Relaxed surfaces of C3Ti4GaSb (R3m)

Miller indices refer to the conventional cell with roughly a = 3.1 Å, c = 42.4 Å. A slab's termination, or an adsorbate's site, needn't be the most stable one. Unless it was free, the lattice is the bulk crystal's, which may come from another functional.

A (0001) slab (3 C, 1 Ga, 1 Sb and 4 Ti atoms), relaxed in r2SCAN with the first 3 atoms held:
9
Lattice="3.1323 0 0 -1.5661 2.7126 0 0 0 26.1077" pbc="T T F"
Ti 0 0 11.958
C 1.566 0.904 13.145
Ti 0 1.808 14.333
Sb 0 0 7.229
Ti 1.566 0.904 9.575
C 0 1.808 10.617
C 0 0 15.665
Ti 1.566 0.904 16.718
Ga 0 1.808 18.84

A (01-18) slab (15 C, 5 Ga, 5 Sb and 20 Ti atoms), relaxed in r2SCAN with the first 15 atoms held:
45
Lattice="3.1323 0 0 0 15.851 0 0 0 25.9245" pbc="T T F"
C 0 10.304 11.007
Sb 0 6.567 11.123
Ti 1.566 8.958 11.333
Ti 0 0.697 12.177
Ga 1.566 2.93 12.306
C 1.566 15.211 12.508
Ti 0 13.606 12.701
C 1.566 12.137 12.964
Ti 0 10.667 13.226
C 1.566 9.066 13.421
Sb 1.566 5.329 13.537
Ti 0 7.72 13.747
Ti 1.566 15.31 14.591
Ga 0 1.692 14.72
C 0 13.973 14.922
Ti 0 3.021 7.527
C 1.566 1.728 7.684
Ga 1.566 5.244 7.657
Ti 0 0.129 8.062
C 1.566 14.556 8.174
Sb 1.566 7.946 8.298
Ti 0 13.107 8.546
C 1.566 11.554 8.631
Ti 0 10.24 8.899
Ti 1.566 1.921 9.804
Ga 0 4.151 9.943
C 0 0.537 10.117
Ti 1.566 14.829 10.361
C 0 13.344 10.588
Ti 1.566 11.881 10.851
Ti 1.566 12.379 15.089
C 0 10.917 15.357
Ti 1.566 9.426 15.575
C 0 7.846 15.814
Sb 0 3.996 16.123
Ti 1.566 6.457 16.11
Ti 0 14.034 17.001
Ga 1.566 0.587 17.208
C 1.566 12.744 17.316
Ti 0 11.152 17.401
C 1.566 9.702 17.754
Ti 0 8.246 17.861
C 1.566 6.648 18.264
Ti 0 5.348 18.486
Sb 1.566 2.847 18.9

A (0 1 -1 11) slab (15 C, 5 Ga, 5 Sb and 20 Ti atoms), relaxed in r2SCAN with the first 9 atoms held:
45
Lattice="3.1323 0 0 1.5661 17.2585 0 0 0 24.2301" pbc="T T F"
Sb 3.132 15.189 11.784
Ti 3.132 9.229 12.006
Ti 3.132 6.243 12.114
C 1.566 7.859 12.147
C 1.566 1.647 12.192
Ti 3.132 3.26 12.222
C 1.566 4.752 12.168
Ti 3.132 0.269 12.326
Ga 1.566 11.422 12.446
Sb 1.566 1.246 6.936
C 1.566 10.869 7.701
Ti 3.132 12.167 7.736
C 1.566 4.8 7.791
C 1.566 7.822 7.764
Ti 3.132 3.466 7.895
Ti 3.132 6.341 7.929
Ti 3.132 9.246 7.856
Ga 1.566 14.311 8.137
Sb 1.566 16.819 9.315
Ti 1.566 10.776 9.83
C 3.132 3.205 9.968
Ti 1.566 4.8 10.042
C 3.132 6.282 9.987
Ti 1.566 7.786 9.968
C 3.132 9.36 9.95
Ti 1.566 1.837 10.061
Ga 3.132 12.953 10.315
Ti 1.566 7.691 14.214
Sb 1.566 13.498 14.171
Ti 1.566 4.706 14.309
C 3.132 0.102 14.39
Ti 1.566 1.701 14.376
C 3.132 3.217 14.367
C 3.132 6.327 14.371
Ti 3.132 15.934 14.5
Ga 3.132 9.933 14.836
Ti 3.132 3.162 16.422
Ti 3.132 6.088 16.441
Ti 3.132 0.213 16.475
C 1.566 1.673 16.571
C 1.566 4.757 16.555
Ti 1.566 14.5 16.695
C 3.132 15.817 16.66
Ga 1.566 8.418 16.801
Sb 3.132 11.883 16.805

A (0 1 -1 11) slab (30 C, 10 Ga, 10 Sb and 40 Ti atoms), relaxed in r2SCAN with the first 36 atoms held:
90
Lattice="6.2645 0 0 1.5661 17.2585 0 0 0 25.7842" pbc="T T F"
Sb 3.132 15.189 11.784
Sb 6.265 15.189 11.784
Ti 3.132 9.229 12.006
Ti 6.265 9.229 12.006
Ti 3.132 6.243 12.114
Ti 6.265 6.243 12.114
C 1.566 7.859 12.147
C 4.698 7.859 12.147
C 1.566 1.647 12.192
C 4.698 1.647 12.192
Ti 3.132 3.26 12.222
Ti 6.265 3.26 12.222
C 1.566 4.752 12.168
C 4.698 4.752 12.168
Ti 3.132 0.269 12.326
Ti 6.265 0.269 12.326
Ga 1.566 11.422 12.446
Ga 4.698 11.422 12.446
Sb 1.566 13.626 14.001
Sb 4.698 13.626 14.001
Ti 1.566 7.666 14.223
Ti 4.698 7.666 14.223
Ti 1.566 4.68 14.33
Ti 4.698 4.68 14.33
C 3.132 0.084 14.408
C 6.265 0.084 14.408
Ti 1.566 1.696 14.439
Ti 4.698 1.696 14.439
C 3.132 3.188 14.385
C 6.265 3.188 14.385
C 3.132 6.296 14.363
C 6.265 6.296 14.363
Ti 3.132 15.964 14.543
Ti 6.265 15.964 14.543
Ga 3.132 9.859 14.663
Ga 6.265 9.859 14.663
Sb 4.605 1.288 6.899
C 1.571 10.856 7.688
C 4.703 10.857 7.686
Ti 3.135 12.16 7.711
Ti 6.273 12.159 7.71
C 1.561 4.721 7.751
C 4.705 4.764 7.813
C 1.569 7.794 7.764
C 4.7 7.793 7.754
Ti 3.136 9.235 7.849
Ti 6.264 9.234 7.85
Ti 6.228 3.422 7.909
Ti 3.171 3.457 7.909
Ti 3.131 6.329 7.924
Ti 6.265 6.321 7.922
Ga 1.574 14.359 8.043
Ga 4.712 14.311 8.151
Sb 1.661 17.112 8.75
Sb 4.724 16.818 9.356
Ti 1.569 10.764 9.819
Ti 4.7 10.774 9.819
C 3.136 9.355 9.941
C 6.264 9.354 9.939
C 3.126 3.186 9.972
C 6.262 3.193 9.98
Ti 1.564 4.784 10.035
Ti 4.701 4.8 10.045
C 3.13 6.274 9.98
C 6.269 6.272 9.979
Ti 1.565 7.775 9.963
Ti 4.699 7.785 9.963
Ti 1.567 1.827 10.138
Ti 4.695 1.833 10.083
Ga 3.104 12.975 10.258
Ga 6.3 12.971 10.266
Ti 3.13 6.061 16.43
Ti 6.268 6.06 16.43
Ti 3.13 0.202 16.515
Ti 6.268 0.191 16.511
Ti 3.132 3.15 16.451
Ti 6.264 3.149 16.452
C 1.568 1.664 16.617
C 4.697 1.662 16.606
C 1.567 4.737 16.565
C 4.699 4.739 16.579
Ti 1.566 14.495 16.608
Ti 4.697 14.496 16.636
Sb 3.168 11.883 16.664
Sb 6.233 11.881 16.672
C 3.132 15.815 16.678
C 6.262 15.812 16.673
Ga 4.702 8.336 16.772
Ga 1.567 8.407 16.874
Sb 1.576 10.421 18.577

A (01-15) slab (12 C, 4 Ga, 4 Sb and 16 Ti atoms), relaxed in r2SCAN with the first 13 atoms held:
36
Lattice="3.1323 0 0 1.5661 14.8111 0 0 0 25.6734" pbc="T T F"
Sb 3.132 5.704 10.756
Ti 3.132 12.906 11.166
C 1.566 11.498 11.664
Ti 3.132 10.091 12.163
Ga 1.566 2.308 12.516
C 1.566 8.544 12.616
Ti 3.132 0.083 12.753
Ti 3.132 7.269 13.157
Sb 1.566 4.875 13.339
C 3.132 13.629 13.297
Ti 1.566 12.078 13.749
C 3.132 10.67 14.247
Ti 1.566 9.263 14.746
Ga 1.566 3.847 7.641
Ti 3.132 1.607 7.746
Sb 1.566 6.538 7.892
C 1.566 0.375 8.133
Ti 1.566 13.672 8.758
C 3.132 12.277 9.079
Ti 1.566 10.906 9.688
Ga 3.132 3.121 9.974
C 3.132 9.389 10.036
Ti 1.566 0.906 10.199
Ti 1.566 8.136 10.489
C 1.566 14.403 10.729
Ga 3.132 1.553 15.078
C 3.132 7.73 15.198
Ti 3.132 14.038 15.333
Ti 1.566 6.406 15.724
C 1.566 12.825 15.867
Ti 3.132 11.29 16.218
Sb 3.132 3.905 16.491
C 1.566 9.93 16.811
Ti 3.132 8.533 17.135
C 1.566 7.074 17.854
Ti 3.132 5.904 18.259

A (01-12) slab (12 C, 4 Ga, 4 Sb and 16 Ti atoms), relaxed in r2SCAN with the first 16 atoms held:
36
Lattice="3.1323 0 0 0 14.2197 0 0 0 27.2451" pbc="T T F"
Ti 1.566 0.603 11.532
Ti 0 9.986 11.823
Ga 1.566 4.991 12.095
C 0 13.529 12.278
Sb 1.566 7.666 12.437
Ti 0 2.847 12.731
Ti 1.566 12.236 13.023
C 1.566 1.701 13.496
C 0 10.796 13.75
Ti 0 0.258 14.222
Ti 1.566 9.641 14.514
Ga 0 4.646 14.785
C 1.566 13.184 14.968
Sb 0 7.321 15.128
Ti 1.566 2.502 15.422
Ti 0 11.891 15.714
Ti 0 3.4 7.678
C 1.566 2.25 8.092
Ti 0 0.887 9.038
Sb 0 8.06 9.42
Ga 0 5.407 9.612
C 1.566 13.8 9.608
Ti 1.566 3.193 10.071
Ti 0 12.554 10.461
C 0 1.992 10.835
C 1.566 11.136 11.103
C 0 1.356 16.143
C 1.566 10.473 16.441
Ti 1.566 14.168 16.78
Ti 0 9.284 17.218
Ga 1.566 4.428 17.343
C 0 12.937 17.619
Ti 1.566 11.638 18.194
Sb 1.566 7.009 18.481
C 0 10.355 19.183
Ti 1.566 9.302 19.826
